Relaxed point defects in SrKSiTe3 (C2/m)

Each is one defect in a periodic cell, named by the atoms that it adds and removes. Nearby atoms may have rearranged, and its site needn't be the most stable one. Unless it was free, the lattice is the bulk crystal's, which may come from another functional.

K in place of one Si atom (K9Si7Sr8Te24, charge -1), loosely relaxed in r2SCAN:
48
Lattice="-6.5564 -6.7271 8.8936 -6.5564 6.7271 8.8936 -9.1944 -6.7271 -8.735" pbc="T T T"
K -10.542 -4.357 -4.514
Te -9.442 -6.727 -2.006
Te -13.03 -8.804 -1.899
Te -13.038 -4.653 -1.904
Te -9.271 -2.052 -1.839
Si -11.827 -6.726 -1.136
Sr -3.996 -2.23 -0.055
Sr -7.931 -4.469 0.012
Sr -15.747 -9.055 0.174
Sr -15.747 -4.406 0.184
Sr -11.981 -2.274 0.283
Si -11.763 -6.725 1.219
Te -1.936 -0.001 1.232
Si -7.892 0 1.258
Te -10.496 -8.735 2.047
Te -14.153 -6.733 1.961
Te -10.506 -4.707 2.039
Te -6.649 -2.072 1.998
Te -10.264 -0.001 2.141
Te -14.453 -11.057 2.263
Te -14.445 -2.391 2.261
K -13.274 0.002 4.332
K -17.102 -2.358 4.369
K -13.185 -8.929 4.487
K -13.193 -4.531 4.483
K -9.186 -2.416 4.456
K -9.179 2.413 4.457
K -5.241 -4.475 4.554
Te -7.963 -4.619 6.805
Te -7.951 4.609 6.808
Te -11.781 -2.066 6.9
Te -8.162 -0.001 6.907
Te -11.784 2.06 6.894
Te -12.198 -6.723 6.98
Te -15.835 -4.677 7.059
Te -20.401 -6.715 7.552
Si -10.542 -0.001 7.698
Si -14.587 -6.727 7.805
Si -7.153 -6.729 7.94
Sr -10.55 -4.496 8.852
Sr -14.488 -2.262 8.901
Sr -18.537 -4.445 9.193
Si -10.571 0.002 10.048
Te -9.349 -2.059 10.818
Te -9.361 2.071 10.812
Te -13.206 -4.655 10.891
Te -12.941 -0.003 10.886
K -11.785 -2.242 13.451

K in place of one Si atom (K9Si7Sr8Te24, charge -3), loosely relaxed in r2SCAN:
48
Lattice="-6.5564 -6.7271 8.8936 -6.5564 6.7271 8.8936 -9.1944 -6.7271 -8.735" pbc="T T T"
K -10.658 -4.462 -4.612
Te -9.453 -6.724 -1.993
Te -13.047 -8.797 -1.893
Te -13.048 -4.661 -1.896
Te -9.189 -2.076 -1.901
Si -11.85 -6.728 -1.143
Sr -3.934 -2.169 -0.063
Sr -7.932 -4.455 0.003
Sr -11.966 -2.185 0.155
Si -11.78 -6.725 1.212
Si -7.896 0.003 1.232
Te -2.492 0.001 1.713
Te -10.542 -8.769 2.004
Te -14.17 -6.733 1.973
Te -10.544 -4.68 2.005
Te -6.694 -2.085 1.971
Te -14.525 -11.211 2.106
Te -14.527 -2.246 2.112
Te -10.246 0.005 2.168
K -17.219 -2.252 4.281
K -13.273 0.001 4.297
K -13.234 -9.023 4.394
K -13.238 -4.436 4.392
K -5.269 -4.556 4.645
K -9.103 -2.541 4.571
K -9.099 2.54 4.578
Te -12.184 -6.727 6.873
Te -11.821 -2.056 6.874
Te -8.19 0 6.891
Te -11.82 2.059 6.873
Te -7.826 -4.651 7.018
Te -15.74 -4.649 6.992
Te -7.821 4.646 7.025
Te -19.889 -6.725 7.176
Si -10.568 0.001 7.675
Si -14.545 -6.727 7.76
Si -6.757 -6.73 8.649
Sr -10.493 -4.558 8.827
Sr -14.488 -2.266 8.895
Sr -6.597 -2.324 8.873
Sr -6.593 2.317 8.878
Sr -18.519 -4.539 9.046
Si -10.595 0.001 10.031
Te -9.401 -2.059 10.798
Te -9.396 2.059 10.8
Te -13.253 -4.634 10.863
Te -12.976 0.002 10.857
K -11.825 -2.171 13.54

K in place of one Si atom (K9Si7Sr8Te24, charge +2, atomic moments summing to 0.6 μB), relaxed in r2SCAN:
48
Lattice="-6.5564 -6.7271 8.8936 -6.5564 6.7271 8.8936 -9.1944 -6.7271 -8.735" pbc="T T T"
K -10.525 -4.196 -4.428
Te -13.014 -8.85 -2.01
Te -9.472 -6.672 -2.019
Te -13.172 -4.721 -1.967
Te -9.058 -2.126 -1.874
Si -11.884 -6.749 -1.24
Sr -11.948 -2.118 -0.155
Sr -3.951 -2.226 0.087
Sr -8.002 -4.502 0.191
Si -11.785 -6.825 1.121
Si -7.968 0.004 1.34
Te -1.567 0.036 1.38
Te -11.057 -4.568 1.971
Te -10.306 -8.583 2.052
Te -14.185 -7.231 2.08
Te -6.683 -2.043 2.08
Te -10.406 -0.037 2.087
Te -14.388 -10.031 2.188
Te -14.22 -2.643 2.166
K -17.024 -2.474 4.403
K -9.265 -2.434 4.381
K -13.249 -0.052 4.402
K -9.295 2.439 4.449
K -5.37 -4.521 4.479
K -13.214 -4.651 4.759
K -12.649 -8.879 4.86
Te -8.311 -4.875 6.654
Te -8.215 0.068 6.725
Te -11.678 -2.132 6.938
Te -7.868 4.51 6.909
Te -15.859 -4.763 7.035
Te -11.872 2.022 7.012
Te -12.118 -6.63 7.238
Te -20.475 -6.419 7.648
Si -10.538 -0.007 7.704
Si -14.555 -6.748 7.895
Si -7.198 -6.74 7.915
Sr -6.814 -2.432 8.289
Sr -14.415 -2.285 8.788
Sr -6.654 2.112 8.838
Sr -10.529 -4.505 9.136
Sr -18.368 -4.284 9.134
Si -10.535 -0.01 10.047
Te -9.163 -1.982 10.773
Te -12.914 -0.102 10.87
Te -9.344 2.053 10.859
Te -13.346 -4.613 10.956
K -11.798 -2.276 13.379

K in place of one Si atom (K9Si7Sr8Te24, charge -2, atomic moments summing to 0.5 μB), relaxed in r2SCAN:
48
Lattice="-6.5564 -6.7271 8.8936 -6.5564 6.7271 8.8936 -9.1944 -6.7271 -8.735" pbc="T T T"
K -10.61 -4.456 -4.599
Te -9.445 -6.724 -2
Te -13.034 -8.803 -1.902
Te -13.039 -4.652 -1.904
Te -9.232 -2.067 -1.871
Si -11.84 -6.726 -1.149
Sr -7.932 -4.462 0.007
Sr -3.975 -2.197 -0.045
Sr -15.757 -4.393 0.173
Sr -11.975 -2.225 0.219
Si -11.77 -6.725 1.204
Si -7.902 0.004 1.249
Te -2.228 0.001 1.492
Te -10.521 -8.753 2.017
Te -14.158 -6.731 1.958
Te -10.522 -4.696 2.015
Te -6.679 -2.078 1.988
Te -14.469 -11.126 2.194
Te -14.468 -2.33 2.198
Te -10.261 0 2.159
K -17.165 -2.269 4.295
K -13.289 0 4.325
K -13.215 -8.97 4.438
K -13.217 -4.489 4.437
K -9.151 -2.48 4.518
K -9.148 2.484 4.524
K -5.26 -4.5 4.593
Te -12.196 -6.726 6.937
Te -7.888 -4.649 6.931
Te -11.792 -2.06 6.894
Te -8.165 0.001 6.911
Te -11.795 2.059 6.894
Te -7.881 4.642 6.938
Te -15.79 -4.663 7.019
Te -20.146 -6.723 7.325
Si -10.547 0 7.696
Si -14.573 -6.727 7.786
Si -6.943 -6.726 8.253
Sr -10.534 -4.528 8.853
Sr -14.49 -2.264 8.895
Sr -6.563 -2.339 8.9
Sr -18.529 -4.5 9.115
Si -10.578 0.002 10.048
Te -9.37 -2.059 10.812
Te -9.373 2.066 10.812
Te -13.239 -4.641 10.886
Te -12.958 -0.002 10.867
K -11.811 -2.222 13.489

K in place of one Te atom (K9Si8Sr8Te23, charge +1), relaxed in r2SCAN:
48
Lattice="-6.5564 -6.7271 8.8936 -6.5564 6.7271 8.8936 -9.1944 -6.7271 -8.735" pbc="T T T"
Si -8.959 -6.353 -7.482
K -10.726 -4.254 -4.338
Te -9.5 -6.693 -1.968
Te -13.089 -8.834 -1.882
Te -13.157 -4.692 -1.861
Te -9.119 -2.042 -1.92
Si -11.9 -6.741 -1.134
Sr -7.912 -4.453 0.044
Sr -3.93 -2.089 0.03
Sr -11.842 -2.276 0.068
Si -11.854 -6.762 1.215
Si -7.893 0.043 1.223
Te -2.265 0.139 1.937
Te -10.707 -8.882 1.961
Te -14.248 -6.785 2.045
Te -10.606 -4.73 2.014
Te -6.678 -2.026 1.974
Te -14.503 -1.982 2.065
Te -10.292 0.005 2.074
K -13.194 -4.376 4.426
K -5.291 -4.39 4.438
K -17.172 -2.334 4.448
K -9.13 -2.455 4.481
K -13.178 0.08 4.456
K -9.13 2.562 4.46
K -13.075 -8.861 4.579
Te -8.175 0.113 6.815
Te -15.701 -4.631 6.943
Te -7.771 -4.637 6.949
Te -11.745 -2.016 6.911
Te -11.763 2.168 6.916
Te -19.929 -6.768 6.976
Te -12.095 -6.617 6.958
Te -7.784 4.728 6.982
Si -10.538 0.077 7.678
Si -14.487 -6.684 7.761
Sr -6.661 -2.128 8.707
Sr -18.381 -4.57 8.855
Sr -10.479 -4.454 8.916
Sr -14.492 -2.223 8.917
Sr -6.616 2.311 8.905
Si -10.537 0.063 10.03
Te -9.284 -1.986 10.794
Te -9.355 2.136 10.809
Te -13.233 -4.614 10.859
Te -12.91 0.013 10.863
K -11.871 -2.344 13.319
Si -13.077 0.039 16.714

K in place of one Te atom (K9Si8Sr8Te23, charge +3), relaxed in r2SCAN:
48
Lattice="-6.5564 -6.7271 8.8936 -6.5564 6.7271 8.8936 -9.1944 -6.7271 -8.735" pbc="T T T"
Si -9.136 -6.725 -7.555
K -10.636 -4.317 -4.388
Te -13.145 -8.733 -1.945
Te -9.481 -6.72 -1.944
Te -13.156 -4.73 -1.942
Te -9.201 -2.114 -1.904
Si -11.875 -6.728 -1.116
Sr -7.841 -4.52 0.031
Sr -11.946 -2.45 -0.028
Sr -3.798 -2.309 0.05
Sr -15.749 -4.555 0.16
Si -6.947 0.005 0.761
Si -11.779 -6.725 1.244
Te -10.53 -8.793 2.02
Te -10.534 -4.655 2.022
Te -6.56 -2.089 1.971
Te -2.327 0 1.973
Te -14.474 -11.364 2.123
Te -14.131 -6.73 2.133
Te -14.472 -2.085 2.122
K -13.088 -9.015 4.544
K -5.143 -4.451 4.453
K -13.092 -4.437 4.541
K -17.189 -2.407 4.503
K -8.993 -2.593 4.562
K -8.997 2.599 4.563
K -13.362 0.001 4.688
Te -8.096 0.003 6.812
Te -11.662 -2.093 6.911
Te -11.664 2.087 6.911
Te -7.672 -4.669 6.977
Te -15.763 -4.62 6.981
Te -7.664 4.659 6.977
Te -19.819 -6.727 7.086
Te -12.14 -6.724 7.249
Si -14.731 -6.727 7.714
Si -10.442 -0.002 7.698
Sr -18.499 -4.281 8.872
Sr -14.402 -2.206 8.91
Sr -6.551 -2.174 8.884
Sr -10.352 -4.412 8.954
Si -10.464 0.001 10.053
Te -13.121 -4.625 10.861
Te -9.202 -2.014 10.858
Te -12.844 -0.006 10.882
Te -9.215 2.026 10.855
K -11.695 -2.277 13.346
Si -13.015 -0.002 16.628

K in place of one Te atom (K9Si8Sr8Te23, charge +2, atomic moments summing to 0.4 μB), relaxed in r2SCAN:
48
Lattice="-6.5564 -6.7271 8.8936 -6.5564 6.7271 8.8936 -9.1944 -6.7271 -8.735" pbc="T T T"
Si -9.238 -6.742 -7.594
K -10.731 -4.163 -4.257
Te -9.508 -6.671 -1.977
Te -13.095 -8.817 -1.886
Te -13.169 -4.673 -1.861
Te -9.099 -2.021 -1.918
Si -11.905 -6.721 -1.137
Sr -11.809 -2.274 0.049
Sr -3.96 -2.139 0.03
Sr -7.908 -4.447 0.054
Si -11.859 -6.746 1.21
Si -7.893 0.05 1.227
Te -10.699 -8.863 1.945
Te -14.249 -6.763 2.048
Te -10.61 -4.711 2.005
Te -6.678 -2.014 1.984
Te -10.31 0.026 2.042
Te -14.496 -2.022 2.117
Te -2.362 0.101 2.059
K -5.299 -4.345 4.414
K -9.166 2.55 4.411
K -13.104 -4.439 4.468
K -17.159 -2.412 4.532
K -9.141 -2.431 4.455
K -13.034 -8.83 4.586
K -13.164 0.048 4.552
Te -8.181 0.153 6.776
Te -15.603 -4.606 6.914
Te -11.716 -2.022 6.932
Te -11.766 2.167 6.922
Te -7.823 4.706 6.923
Te -19.958 -6.741 7.01
Te -12.049 -6.636 6.99
Te -7.785 -4.617 6.982
Si -10.525 0.087 7.687
Si -14.45 -6.68 7.768
Sr -6.67 -2.029 8.666
Sr -18.253 -4.516 8.772
Sr -10.509 -4.433 8.937
Sr -14.467 -2.183 8.927
Sr -6.622 2.298 8.881
Si -10.515 0.069 10.039
Te -9.256 -1.984 10.792
Te -9.321 2.137 10.823
Te -13.237 -4.608 10.867
Te -12.885 0.03 10.878
K -11.859 -2.35 13.297
Si -13.134 0.02 16.584

Sr in place of one K atom (K7Si8Sr9Te24, charge +1), relaxed in r2SCAN:
48
Lattice="-6.5564 -6.7271 8.8936 -6.5564 6.7271 8.8936 -9.1944 -6.7271 -8.735" pbc="T T T"
Si -9.196 -6.721 -7.487
Sr -10.503 -4.351 -4.315
Te -9.443 -6.688 -2.051
Te -13 -4.64 -1.979
Te -9.103 -2.127 -1.944
Te -13.044 -8.796 -1.84
Si -11.811 -6.722 -1.138
Sr -7.854 -4.513 0.054
Sr -3.951 -2.251 0.117
Sr -11.813 -2.217 0.078
Sr -15.746 -8.942 0.185
Si -11.762 -6.689 1.219
Si -7.908 -0.028 1.218
Te -10.517 -8.742 1.982
Te -10.569 -4.624 2.001
Te -6.682 -2.083 2.006
Te -14.131 -6.696 2.076
Te -14.512 -2.065 2.102
Te -10.276 -0.022 2.083
Te -14.565 -11.364 2.242
Te -2.37 0.036 2.164
K -12.983 -9.072 4.525
K -13.099 -4.342 4.545
K -5.267 -4.341 4.458
K -9.181 -2.401 4.499
K -9.182 2.368 4.499
K -17.056 -2.516 4.581
Te -8.091 -0.019 6.917
Te -12.063 -6.755 6.97
Te -15.717 -4.712 6.998
Te -7.798 -4.625 7.005
Te -11.679 -2.089 6.992
Te -11.671 2.052 7.038
Te -7.844 4.709 7.02
Te -19.985 -6.696 7.084
Si -14.457 -6.752 7.755
Si -10.458 -0.031 7.783
Sr -14.416 -2.251 8.878
Sr -6.542 2.249 8.85
Sr -18.38 -4.477 9.05
Sr -10.512 -4.515 8.953
Si -10.47 -0.025 10.139
Te -13.25 -4.673 10.857
Te -9.26 -2.121 10.946
Te -12.864 -0.027 10.923
Te -9.211 2.016 10.895
K -11.939 -2.341 13.369
Si -13.159 0.038 16.677

Sr in place of one Si atom (K8Si7Sr9Te24, charge +2), loosely relaxed in r2SCAN:
48
Lattice="-6.5564 -6.7271 8.8936 -6.5564 6.7271 8.8936 -9.1944 -6.7271 -8.735" pbc="T T T"
K -10.578 -4.093 -4.394
Te -9.428 -6.64 -2.086
Te -13.001 -8.872 -2.034
Te -13.155 -4.738 -1.801
Te -9.167 -2.127 -1.78
Si -11.841 -6.8 -1.23
Sr -4.007 -2.125 0.041
Sr -7.964 -4.518 0.174
Sr -11.982 -2.271 0.193
Sr -15.815 -4.44 0.335
Si -11.617 -6.933 1.119
Si -7.964 0.037 1.333
Te -1.771 0.162 1.349
Te -10.292 -8.837 1.968
Te -14.064 -7.327 1.997
Te -10.725 -4.8 2.035
Te -6.683 -2.016 2.054
Te -14.385 -10.128 2.168
Te -10.409 -0.009 2.179
Te -14.333 -2.34 2.432
K -17.167 -2.34 4.33
K -9.157 -2.439 4.376
K -13.234 -4.72 4.544
K -5.367 -4.609 4.497
Sr -13.134 -0.17 4.483
K -9.189 2.479 4.471
K -12.699 -8.848 4.841
Te -8.259 -4.836 6.637
Te -11.656 -2.089 6.796
Te -8.155 0.191 6.809
Te -15.894 -4.76 6.937
Te -11.892 2.017 6.885
Te -7.896 4.509 6.983
Te -12.21 -6.577 7.199
Te -20.484 -6.578 7.674
Si -10.508 0.029 7.657
Si -14.642 -6.725 7.877
Si -7.226 -6.72 7.956
Sr -6.786 -2.371 8.289
Sr -14.437 -2.323 8.689
Sr -18.408 -4.407 9.041
Sr -10.557 -4.444 9.037
Si -10.558 0.003 10.006
Te -9.16 -1.952 10.709
Te -12.92 -0.181 10.816
Te -9.471 2.121 10.818
Te -13.335 -4.581 10.915
K -11.809 -2.286 13.465

Sr in place of one Si atom (K8Si7Sr9Te24, charge +4), loosely relaxed in r2SCAN:
48
Lattice="-6.5564 -6.7271 8.8936 -6.5564 6.7271 8.8936 -9.1944 -6.7271 -8.735" pbc="T T T"
Te -9.414 -6.54 -7.299
K -10.622 -4.113 -4.298
Te -9.517 -6.807 -2.063
Te -13.226 -8.771 -1.955
Te -13.084 -4.618 -1.904
Te -9.375 -1.931 -1.803
Si -11.948 -6.747 -1.213
Sr -7.992 -4.481 -0.095
Sr -4.192 -2.441 0.125
Sr -15.758 -8.77 0.219
Sr -11.866 -2.416 0.287
Si -11.978 -6.762 1.154
Si -7.977 -0.013 1.349
Te -11.258 -9.062 2.011
Te -14.301 -6.373 2.045
Te -10.453 -4.977 2.046
Te -6.836 -2.141 2.048
Te -14.012 -11.155 2.097
Te -10.418 0.054 2.128
Te -14.675 -2.148 2.309
K -9.198 2.561 4.449
K -5.36 -4.438 4.465
K -9.204 -2.517 4.5
Sr -13.099 0.045 4.473
K -13.536 -8.667 4.615
K -12.824 -4.607 4.626
K -17.239 -2.706 4.663
Te -8.215 -0.04 6.768
Te -11.804 2.05 6.796
Te -11.981 -1.947 6.871
Te -15.441 -4.573 6.973
Te -20.088 -6.97 7.107
Te -12.119 -6.888 7.143
Te -8.094 4.826 7.073
Te -7.815 -4.569 7.183
Si -10.544 0.003 7.679
Si -14.533 -6.726 7.895
Sr -18.305 -4.632 8.567
Sr -6.699 2.274 8.657
Sr -10.779 -4.368 8.787
Sr -14.672 -2.195 9.123
Si -10.597 -0.02 10.034
Te -9.401 -2.116 10.778
Te -9.257 1.956 10.83
Te -12.964 0.082 10.857
Te -13.264 -4.685 10.955
K -11.98 -2.37 13.293
Si -13.228 0.023 16.6

Sr in place of one Si atom (K8Si7Sr9Te24, charge -2), loosely relaxed in r2SCAN:
48
Lattice="-6.5564 -6.7271 8.8936 -6.5564 6.7271 8.8936 -9.1944 -6.7271 -8.735" pbc="T T T"
Sr -9.279 -6.741 -7.009
K -10.536 -4.165 -4.328
Te -9.432 -6.732 -2.067
Te -13.027 -8.801 -1.882
Te -13.03 -4.657 -1.879
Te -9.124 -2.056 -1.873
Si -11.793 -6.729 -1.153
Sr -7.871 -4.518 -0.034
Sr -15.713 -4.458 0.136
Sr -11.898 -2.232 0.142
Sr -3.892 -2.171 0.156
Si -11.743 -6.726 1.198
Si -7.94 -0.003 1.272
Te -10.465 -8.754 1.974
Te -14.107 -6.734 2.016
Te -10.462 -4.696 1.965
Te -6.786 -2.128 1.973
Te -10.315 0.005 2.114
Te -14.288 -10.871 2.309
Te -14.263 -2.594 2.322
Te -3.106 -0.009 2.459
K -5.294 -4.301 4.42
K -9.243 -2.404 4.48
K -9.225 2.422 4.494
K -12.967 -8.923 4.596
K -12.953 -4.554 4.601
K -17.087 -2.575 4.573
Te -19.83 -6.718 6.814
Te -7.832 -4.632 6.827
Te -8.108 0.003 6.879
Te -7.814 4.639 6.863
Te -15.679 -4.673 7.021
Te -11.685 -2.095 6.999
Te -11.686 2.086 7
Te -12.068 -6.737 7.085
Si -10.477 -0.004 7.727
Si -14.484 -6.729 7.827
Sr -6.525 -2.274 8.853
Sr -14.428 -2.215 8.862
Sr -10.445 -4.569 9.046
Sr -18.457 -4.489 9.041
Si -10.476 -0.002 10.07
Te -9.245 -2.048 10.847
Te -13.336 -4.607 10.864
Te -12.863 -0.003 10.882
Te -9.244 2.042 10.851
K -11.846 -2.416 13.323
Si -13.037 0.02 16.547

Sr in place of one Si atom (K8Si7Sr9Te24, charge +3, atomic moments summing to 0.6 μB), relaxed in r2SCAN:
48
Lattice="-6.5564 -6.7271 8.8936 -6.5564 6.7271 8.8936 -9.1944 -6.7271 -8.735" pbc="T T T"
Te -9.758 -6.467 -7.343
K -10.63 -4.077 -4.289
Te -9.492 -6.771 -2.075
Te -13.18 -8.773 -1.962
Te -13.091 -4.624 -1.88
Te -9.304 -1.975 -1.819
Si -11.916 -6.741 -1.197
Sr -8.014 -4.496 -0.047
Sr -4.228 -2.456 0.055
Sr -11.891 -2.336 0.261
Si -11.883 -6.777 1.165
Si -7.957 0.003 1.338
Te -10.88 -8.936 1.993
Te -14.249 -6.667 2.023
Te -10.532 -4.841 2.034
Te -6.817 -2.127 2.041
Te -14.449 -11.253 2.181
Te -10.391 0.07 2.152
Te -14.467 -2.305 2.393
K -5.318 -4.417 4.442
K -9.245 -2.459 4.444
Sr -13.175 -0.058 4.431
K -9.171 2.606 4.463
K -13.323 -8.818 4.597
K -12.986 -4.641 4.569
K -17.17 -2.648 4.61
Te -8.211 0.055 6.787
Te -11.861 2.004 6.778
Te -7.877 -4.559 6.896
Te -11.894 -2.001 6.857
Te -15.583 -4.621 7.005
Te -12.128 -6.827 7.118
Te -20.14 -6.834 7.179
Te -8.055 4.786 7.154
Si -6.76 -6.621 7.719
Si -10.546 0.002 7.677
Si -14.545 -6.724 7.885
Sr -18.39 -4.525 8.779
Sr -10.643 -4.421 8.813
Sr -6.634 -2.106 8.825
Sr -6.599 2.275 8.85
Sr -14.578 -2.231 9.052
Si -10.605 -0.008 10.031
Te -9.391 -2.086 10.787
Te -9.299 1.99 10.841
Te -13.198 -4.703 10.948
Te -12.964 0.058 10.875
K -11.974 -2.342 13.358

Sr in place of one Si atom (K8Si7Sr9Te24, charge +1, atomic moments summing to 0.6 μB), loosely relaxed in r2SCAN:
48
Lattice="-6.5564 -6.7271 8.8936 -6.5564 6.7271 8.8936 -9.1944 -6.7271 -8.735" pbc="T T T"
K -10.601 -4.261 -4.432
Te -9.453 -6.69 -2.024
Te -13.05 -8.829 -1.87
Te -13.107 -4.665 -1.888
Te -9.221 -2.078 -1.857
Si -11.866 -6.727 -1.15
Sr -4.002 -2.206 -0.08
Sr -7.939 -4.472 0.06
Sr -15.781 -4.418 0.202
Sr -11.92 -2.246 0.151
Si -11.788 -6.721 1.207
Te -1.847 0.001 1.242
Si -7.894 0.004 1.272
Te -14.196 -6.776 1.975
Te -10.609 -4.659 2.024
Te -6.63 -2.054 1.989
Te -10.508 -8.71 2.052
Te -10.303 -0.027 2.142
Te -14.366 -11.231 2.389
Te -14.368 -2.216 2.355
K -17.184 -2.389 4.42
K -9.111 -2.422 4.432
Sr -13.156 -0.006 4.432
K -13.12 -8.888 4.541
K -13.203 -4.587 4.516
K -5.284 -4.479 4.526
K -9.13 2.414 4.455
Te -8.027 -4.643 6.788
Te -11.77 -2.062 6.82
Te -11.797 2.034 6.837
Te -7.913 4.583 6.828
Te -8.126 -0.005 6.913
Te -12.208 -6.7 7.012
Te -15.846 -4.697 7.017
Te -20.413 -6.659 7.587
Si -10.509 -0.009 7.671
Si -14.602 -6.728 7.816
Si -7.162 -6.725 7.904
Sr -10.578 -4.512 8.878
Sr -6.577 -2.39 8.876
Sr -14.506 -2.262 8.864
Sr -18.436 -4.436 9.149
Si -10.577 -0.005 10.023
Te -9.336 -2.06 10.781
Te -9.395 2.085 10.779
Te -13.252 -4.627 10.879
Te -12.942 -0.04 10.858
K -11.78 -2.225 13.429

Sr in place of one Si atom (K8Si7Sr9Te24, charge -1, atomic moments summing to 0.4 μB), relaxed in r2SCAN:
48
Lattice="-6.5564 -6.7271 8.8936 -6.5564 6.7271 8.8936 -9.1944 -6.7271 -8.735" pbc="T T T"
Sr -9.384 -6.746 -7.518
K -10.481 -4.304 -4.346
Te -9.421 -6.728 -1.993
Te -9.161 -2.069 -1.869
Te -13.01 -8.793 -1.843
Te -13.021 -4.663 -1.839
Si -11.781 -6.726 -1.09
Sr -7.871 -4.525 -0.006
Sr -15.665 -8.953 0.203
Sr -15.661 -4.506 0.225
Sr -11.862 -2.289 0.192
Sr -3.996 -2.176 0.213
Si -11.723 -6.728 1.263
Si -7.993 -0.001 1.258
Te -10.443 -8.752 2.04
Te -10.446 -4.701 2.033
Te -6.839 -2.113 1.995
Te -14.083 -6.733 2.11
Te -10.363 0.003 2.109
Te -14.327 -11.003 2.27
Te -14.303 -2.46 2.289
Te -3.064 -0.007 2.43
K -5.24 -4.166 4.368
K -9.271 -2.351 4.49
K -9.266 2.362 4.497
K -13.019 -9.002 4.597
K -13.012 -4.469 4.603
K -17.032 -2.437 4.552
Te -19.779 -6.719 6.722
Te -7.811 -4.634 6.879
Te -8.078 0.005 6.924
Te -7.789 4.641 6.91
Te -15.718 -4.666 7.021
Te -11.652 -2.1 7.04
Te -11.662 2.087 7.037
Te -12.104 -6.733 7.074
Si -14.524 -6.73 7.811
Si -10.449 -0.003 7.775
Sr -14.426 -2.209 8.883
Sr -10.547 -4.56 9.11
Sr -18.42 -4.435 9.091
Si -10.449 -0.003 10.117
Te -13.392 -4.617 10.887
Te -9.212 -2.059 10.871
Te -12.833 -0.004 10.936
Te -9.219 2.058 10.874
K -11.789 -2.555 13.268
Si -13.005 0.014 16.002

Sr in place of one Te atom (K8Si8Sr9Te23, charge +2), relaxed in r2SCAN:
48
Lattice="-6.5564 -6.7271 8.8936 -6.5564 6.7271 8.8936 -9.1944 -6.7271 -8.735" pbc="T T T"
Si -9.077 -6.726 -7.527
K -10.579 -4.124 -4.361
Te -9.399 -6.721 -1.984
Te -13.029 -8.799 -1.892
Te -13.046 -4.673 -1.902
Te -9.027 -2.046 -1.942
Si -11.827 -6.729 -1.151
Sr -7.795 -4.426 0.023
Sr -11.688 -2.313 -0.036
Sr -3.902 -2.17 0.019
Sr -15.688 -8.946 0.141
Sr -15.692 -4.512 0.15
Si -11.71 -6.727 1.203
Si -8.197 0.007 1.345
Te -6.641 -2.014 1.908
Te -10.477 -8.781 1.989
Te -14.091 -6.731 2.037
Te -10.482 -4.668 1.987
Te -2.233 -0.001 2.07
Te -14.315 -11.423 2.205
Te -14.314 -2.029 2.202
K -5.254 -4.354 4.34
K -8.924 -2.506 4.436
K -8.925 2.51 4.438
K -13.005 -8.889 4.518
K -13.009 -4.561 4.511
K -17.134 -2.601 4.53
Sr -13.465 -0.002 4.778
Te -11.66 -2.042 6.759
Te -8.024 0.002 6.806
Te -11.665 2.04 6.762
Te -15.589 -4.679 6.941
Te -19.803 -6.725 7.024
Te -12.009 -6.718 6.983
Te -7.664 -4.679 7.018
Te -7.653 4.675 7.015
Si -10.394 0 7.618
Si -14.391 -6.722 7.906
Sr -10.459 -4.547 8.924
Sr -18.231 -4.427 8.876
Sr -14.354 -2.297 8.906
Si -10.484 0.001 9.972
Te -9.251 -2.045 10.734
Te -9.263 2.056 10.73
Te -13.201 -4.697 10.801
Te -12.843 -0.004 10.806
K -11.804 -2.369 13.233
Si -12.966 0.001 16.639

Sr in place of one Te atom (K8Si8Sr9Te23, charge +4), loosely relaxed in r2SCAN:
48
Lattice="-6.5564 -6.7271 8.8936 -6.5564 6.7271 8.8936 -9.1944 -6.7271 -8.735" pbc="T T T"
Si -9.114 -6.726 -7.49
K -10.733 -4.258 -4.414
Te -9.486 -6.715 -1.961
Te -13.169 -8.746 -1.935
Te -13.184 -4.725 -1.934
Te -9.207 -2.116 -1.92
Si -11.92 -6.73 -1.127
Sr -7.845 -4.489 0.034
Sr -11.927 -2.459 -0.006
Sr -3.795 -2.281 -0.011
Sr -15.739 -8.891 0.196
Sr -15.747 -4.568 0.213
Si -6.944 0.006 0.746
Si -11.741 -6.727 1.234
Te -6.513 -2.087 1.942
Te -10.503 -8.787 2.021
Te -10.512 -4.662 2.021
Te -2.318 -0.001 1.969
Te -14.099 -6.732 2.117
Te -14.429 -11.388 2.267
Te -14.423 -2.063 2.266
K -13.066 -4.522 4.547
K -5.143 -4.502 4.451
K -17.286 -2.47 4.476
K -13.058 -8.931 4.552
K -8.911 -2.607 4.556
K -8.913 2.613 4.557
Sr -13.527 0.003 4.798
Te -11.703 -2.066 6.78
Te -8.099 0.004 6.828
Te -11.71 2.066 6.785
Te -7.601 -4.667 7.037
Te -15.775 -4.62 6.96
Te -7.588 4.655 7.036
Te -19.77 -6.724 7.125
Te -12.157 -6.717 7.233
Si -10.459 0.001 7.646
Si -14.758 -6.726 7.716
Sr -10.351 -4.433 8.901
Sr -18.479 -4.275 8.902
Sr -14.407 -2.238 8.907
Si -10.529 0 10.005
Te -13.081 -4.625 10.834
Te -9.259 -2.012 10.793
Te -9.284 2.029 10.786
Te -12.89 -0.009 10.854
K -11.69 -2.229 13.343
Si -12.949 -0.003 16.686
